Relaxed structures from a DFT study of the etch step (*O)3SiF + HF(g) → (*O)2SiF2 + *OH (HF breaking the Si-O back bond) on amorphous SiO2 with 4.1 OH per nm²

They can include metastable forms and reference structures, such as a clean host or a free molecule. Learned potentials proposed many of the starting structures, and made any amorphous part.

A slab (F2H12O59Si29), relaxed in r2SCAN+rVV10 with the first 34 atoms held:
102
Lattice="12.0481 0 0 -0.1842 12.0409 0 0 0 25" pbc="T T F"
H 6.495 8.504 6
H 1.397 2.37 6.221
H 5.891 4.253 6.189
H 11.44 11.547 6.235
O 0.269 11.591 6.618
O 0.771 2.226 6.933
O 8.161 3.645 7.092
H 10.633 4.226 7.212
Si 6.606 3.958 7.436
Si 6.571 8.685 7.449
Si 0.771 0.764 7.654
O 7.192 10.182 7.744
H 2.94 4.14 7.884
Si 9.444 3.98 8.027
O 5.941 2.668 8.148
O 7.549 7.546 8.092
O 5.076 8.57 8.086
O 2.237 0.405 8.21
O 6.488 5.182 8.481
O 9.145 0.083 8.704
O 11.695 0.874 8.784
O 9.067 5.368 8.81
O 3.884 10.753 8.875
O 9.703 2.679 8.951
Si 7.654 6.183 8.968
Si 7.948 10.878 9.001
Si 3.326 0.06 9.347
Si 10.2 1.178 9.301
Si 4.285 9.267 9.312
O 8.806 9.659 9.647
O 2.968 8.441 9.835
O 6.863 11.426 10.101
O 5.329 9.28 10.562
O 2.308 11.819 10.685
Si 3.017 4.295 9.329
O 3.02 5.891 9.459
O 4.47 1.162 9.657
Si 5.361 2.513 9.663
O 4.386 3.746 9.988
O 1.808 3.587 10.145
O 7.303 6.46 10.515
Si 2.854 7.02 10.57
O 6.531 2.604 10.793
O 10.347 1.11 10.902
Si 9.174 9.472 11.223
O 1.407 6.792 11.267
O 11.732 3.301 11.537
O 10.644 10.028 11.519
O 4.135 7.032 11.578
Si 1.303 3.317 11.665
O 8.996 7.962 11.74
Si 7.086 11.501 11.707
O 9.027 3.187 11.755
Si 10.449 2.396 11.893
Si 4.974 8.394 11.92
Si 7.601 2.438 11.997
Si 7.665 7.056 11.965
Si 1.996 0.284 12.135
O 7.964 0.861 12.066
O 8.135 10.345 12.111
O 1.944 1.916 12.209
O 0.307 11.811 12.36
O 6.408 7.946 12.527
O 1.719 4.58 12.624
Si 1.179 6.118 12.73
O 5.831 11.35 12.713
Si 11.403 10.607 12.819
O 3.998 9.251 12.877
O 7.986 5.903 13.024
O 11.717 6.11 13.325
O 2.729 11.601 13.26
O 10.726 1.857 13.383
O 0.206 9.354 13.372
O 7.074 2.782 13.491
O 1.937 7.186 13.708
O 10.346 11.268 13.897
Si 3.357 10.273 13.963
H 7.832 10.158 14.203
Si 10.278 0.749 14.445
Si 1.131 8.457 14.364
Si 5.932 11.312 14.37
Si 8.47 5.747 14.57
Si 7.365 1.907 14.839
O 9.069 4.251 14.765
O 7.141 10.351 14.845
O 6.226 0.772 14.93
O 8.77 1.08 14.889
Si 11.259 6.47 14.87
O 9.684 6.817 14.854
O 2.265 9.485 14.881
O 4.54 10.738 14.942
F 0.887 2.986 15.424
H 9.833 4.239 15.363
O 0.08 7.762 15.39
H 6.766 6.832 15.544
H 0.305 2.242 15.566
O 7.242 6.001 15.583
O 11.305 1.028 15.702
H 0.097 4.521 15.703
O 11.458 5.195 15.848
F 7.207 2.791 16.118
H 11.273 0.482 16.491

A slab (F2H12O59Si29), relaxed in r2SCAN+rVV10 with the first 34 atoms held:
102
Lattice="12.0481 0 0 -0.1842 12.0409 0 0 0 25" pbc="T T F"
H 6.495 8.504 6
H 1.397 2.37 6.221
H 5.891 4.253 6.189
H 11.44 11.547 6.235
O 0.269 11.591 6.618
O 0.771 2.226 6.933
O 8.161 3.645 7.092
H 10.633 4.226 7.212
Si 6.606 3.958 7.436
Si 6.571 8.685 7.449
Si 0.771 0.764 7.654
O 7.192 10.182 7.744
H 2.94 4.14 7.884
Si 9.444 3.98 8.027
O 5.941 2.668 8.148
O 7.549 7.546 8.092
O 5.076 8.57 8.086
O 2.237 0.405 8.21
O 6.488 5.182 8.481
O 9.145 0.083 8.704
O 11.695 0.874 8.784
O 9.067 5.368 8.81
O 3.884 10.753 8.875
O 9.703 2.679 8.951
Si 7.654 6.183 8.968
Si 7.948 10.878 9.001
Si 3.326 0.06 9.347
Si 10.2 1.178 9.301
Si 4.285 9.267 9.312
O 8.806 9.659 9.647
O 2.968 8.441 9.835
O 6.863 11.426 10.101
O 5.329 9.28 10.562
O 2.308 11.819 10.685
Si 3.01 4.293 9.33
O 2.999 5.888 9.459
O 4.472 1.164 9.66
Si 5.362 2.517 9.67
O 4.385 3.751 9.986
O 1.808 3.573 10.149
O 7.323 6.434 10.53
Si 2.847 7.019 10.573
O 6.515 2.613 10.831
O 10.334 1.097 10.903
Si 9.201 9.471 11.212
O 1.407 6.794 11.282
O 10.68 10.016 11.487
O 11.735 3.273 11.551
O 4.142 7.02 11.565
Si 1.308 3.309 11.673
O 9.007 7.966 11.721
Si 7.098 11.48 11.702
O 9.027 3.178 11.771
Si 10.447 2.377 11.9
Si 4.964 8.392 11.909
Si 7.601 2.433 12.023
Si 7.664 7.077 11.968
Si 2.012 0.282 12.142
O 7.94 0.852 12.083
O 8.185 10.365 12.107
O 1.959 1.912 12.217
O 0.325 11.805 12.375
O 6.413 7.996 12.492
O 1.716 4.575 12.623
Si 1.174 6.114 12.746
O 5.847 11.276 12.701
O 3.96 9.238 12.848
Si 11.438 10.573 12.797
O 7.958 6.018 13.131
O 11.714 6.116 13.336
O 0.247 9.322 13.33
O 2.754 11.604 13.267
O 10.695 1.83 13.392
O 7.152 2.748 13.559
O 1.955 7.167 13.72
O 10.371 11.213 13.884
Si 3.347 10.25 13.955
H 7.931 10.205 14.256
Si 5.943 11.205 14.349
Si 10.319 0.689 14.445
Si 1.143 8.437 14.366
Si 8.245 6.302 14.729
Si 7.398 1.784 14.849
O 9.711 6.999 14.818
O 7.139 10.204 14.809
O 6.258 0.663 14.909
O 8.805 0.976 14.919
Si 11.236 6.495 14.88
O 2.257 9.487 14.885
O 4.558 10.652 14.934
H 7.046 8.185 15.19
F 0.822 3.015 15.328
O 7.116 7.243 15.389
O 0.093 7.777 15.395
H 0.293 2.246 15.518
O 8.324 4.894 15.493
O 11.363 0.963 15.681
H 11.97 4.492 15.668
O 11.408 5.254 15.873
H 7.584 4.562 16.002
F 7.222 2.627 16.166
H 11.43 0.353 16.418

A slab (F2H12O59Si29), relaxed in r2SCAN+rVV10 with the first 34 atoms held:
102
Lattice="12.0481 0 0 -0.1842 12.0409 0 0 0 25" pbc="T T F"
H 6.495 8.504 6
H 1.397 2.37 6.221
H 5.891 4.253 6.189
H 11.44 11.547 6.235
O 0.269 11.591 6.618
O 0.771 2.226 6.933
O 8.161 3.645 7.092
H 10.633 4.226 7.212
Si 6.606 3.958 7.436
Si 6.571 8.685 7.449
Si 0.771 0.764 7.654
O 7.192 10.182 7.744
H 2.94 4.14 7.884
Si 9.444 3.98 8.027
O 5.941 2.668 8.148
O 7.549 7.546 8.092
O 5.076 8.57 8.086
O 2.237 0.405 8.21
O 6.488 5.182 8.481
O 9.145 0.083 8.704
O 11.695 0.874 8.784
O 9.067 5.368 8.81
O 3.884 10.753 8.875
O 9.703 2.679 8.951
Si 7.654 6.183 8.968
Si 7.948 10.878 9.001
Si 3.326 0.06 9.347
Si 10.2 1.178 9.301
Si 4.285 9.267 9.312
O 8.806 9.659 9.647
O 2.968 8.441 9.835
O 6.863 11.426 10.101
O 5.329 9.28 10.562
O 2.308 11.819 10.685
Si 3.016 4.296 9.33
O 3.026 5.893 9.457
O 4.472 1.161 9.658
Si 5.362 2.513 9.661
O 4.384 3.744 9.99
O 1.806 3.602 10.155
O 7.3 6.463 10.514
Si 2.856 7.02 10.569
O 6.544 2.614 10.774
O 10.344 1.101 10.904
Si 9.177 9.47 11.221
O 1.409 6.787 11.267
O 11.729 3.283 11.542
O 10.648 10.021 11.506
O 4.135 7.031 11.58
Si 1.296 3.316 11.67
O 8.996 7.961 11.745
Si 7.09 11.505 11.702
O 9.04 3.172 11.779
Si 10.458 2.365 11.927
Si 4.976 8.393 11.918
Si 7.602 2.444 11.988
Si 7.664 7.053 11.965
Si 1.999 0.287 12.136
O 7.955 0.866 12.055
O 8.124 10.334 12.112
O 1.954 1.921 12.213
O 0.317 11.806 12.353
O 6.41 7.949 12.531
O 1.695 4.58 12.643
Si 1.168 6.126 12.733
O 5.836 11.353 12.716
Si 11.391 10.619 12.813
O 4.004 9.253 12.877
O 7.978 5.895 13.021
O 11.703 6.141 13.325
O 2.748 11.61 13.257
O 10.764 1.833 13.409
O 0.203 9.364 13.365
O 7.028 2.796 13.462
O 1.929 7.192 13.713
O 10.315 11.272 13.85
Si 3.363 10.278 13.959
H 7.743 10.119 14.074
Si 1.129 8.477 14.357
Si 5.922 11.358 14.364
Si 10.283 0.735 14.492
Si 8.485 5.702 14.553
O 9.117 4.214 14.684
O 8.737 1.106 14.807
Si 7.356 1.938 14.814
O 7.206 10.44 14.816
O 6.205 0.804 14.944
Si 11.25 6.507 14.868
O 9.669 6.8 14.852
O 2.272 9.492 14.876
O 4.56 10.729 14.938
H 9.848 4.128 15.311
O 0.084 7.782 15.394
O 7.267 5.892 15.593
H 6.809 6.734 15.634
O 11.208 0.924 15.8
O 11.463 5.228 15.854
H 8.338 10.746 16.002
F 7.207 2.836 16.085
H 0.285 4.995 16.181
H 10.964 0.358 16.539
F 9.068 10.913 16.586

A slab (F2H12O59Si29), relaxed in r2SCAN+rVV10 with the first 34 atoms held:
102
Lattice="12.0481 0 0 -0.1842 12.0409 0 0 0 25" pbc="T T F"
H 6.495 8.504 6
H 1.397 2.37 6.221
H 5.891 4.253 6.189
H 11.44 11.547 6.235
O 0.269 11.591 6.618
O 0.771 2.226 6.933
O 8.161 3.645 7.092
H 10.633 4.226 7.212
Si 6.606 3.958 7.436
Si 6.571 8.685 7.449
Si 0.771 0.764 7.654
O 7.192 10.182 7.744
H 2.94 4.14 7.884
Si 9.444 3.98 8.027
O 5.941 2.668 8.148
O 7.549 7.546 8.092
O 5.076 8.57 8.086
O 2.237 0.405 8.21
O 6.488 5.182 8.481
O 9.145 0.083 8.704
O 11.695 0.874 8.784
O 9.067 5.368 8.81
O 3.884 10.753 8.875
O 9.703 2.679 8.951
Si 7.654 6.183 8.968
Si 7.948 10.878 9.001
Si 3.326 0.06 9.347
Si 10.2 1.178 9.301
Si 4.285 9.267 9.312
O 8.806 9.659 9.647
O 2.968 8.441 9.835
O 6.863 11.426 10.101
O 5.329 9.28 10.562
O 2.308 11.819 10.685
Si 3.017 4.297 9.33
O 3.011 5.892 9.457
O 4.472 1.164 9.66
Si 5.362 2.516 9.668
O 4.391 3.753 9.987
O 1.816 3.58 10.15
O 7.31 6.424 10.53
Si 2.847 7.019 10.573
O 6.523 2.614 10.82
O 10.33 1.089 10.903
Si 9.2 9.466 11.213
O 1.406 6.782 11.276
O 11.732 3.269 11.525
O 10.683 9.989 11.503
O 4.136 7.026 11.572
Si 1.302 3.308 11.666
O 8.994 7.956 11.712
Si 7.103 11.48 11.703
O 9.04 3.176 11.763
Si 10.457 2.365 11.903
Si 4.957 8.399 11.912
Si 7.613 2.437 12.005
Si 7.648 7.079 11.961
Si 2.005 0.276 12.144
O 7.936 0.856 12.091
O 8.185 10.362 12.103
O 1.945 1.909 12.217
O 0.325 11.783 12.369
O 6.406 7.999 12.492
O 1.691 4.569 12.633
Si 1.169 6.116 12.747
O 5.854 11.286 12.71
Si 11.426 10.568 12.817
O 3.966 9.251 12.855
O 7.926 6.021 13.139
O 11.707 6.141 13.335
O 2.755 11.608 13.268
O 10.719 1.84 13.396
O 0.224 9.317 13.376
O 7.166 2.775 13.541
O 1.959 7.172 13.709
O 10.35 11.231 13.867
Si 3.35 10.261 13.964
Si 1.155 8.434 14.381
H 7.985 10.275 14.381
Si 5.951 11.216 14.355
Si 10.376 0.698 14.482
Si 8.244 6.391 14.707
O 9.691 7.127 14.733
Si 7.43 1.792 14.81
O 7.135 10.212 14.835
O 6.288 0.68 14.913
O 8.844 1.036 14.926
Si 11.195 6.549 14.854
O 2.273 9.481 14.891
O 4.563 10.674 14.938
H 7.003 8.229 15.189
O 7.099 7.287 15.384
O 0.131 7.731 15.419
O 8.452 5.019 15.552
O 11.384 0.752 15.734
O 11.251 5.263 15.828
H 7.697 4.539 15.9
H 10.376 4.907 16.037
F 7.225 2.691 16.113
H 11.581 1.589 16.16
H 5.439 2.763 16.842
F 4.566 3.064 16.886
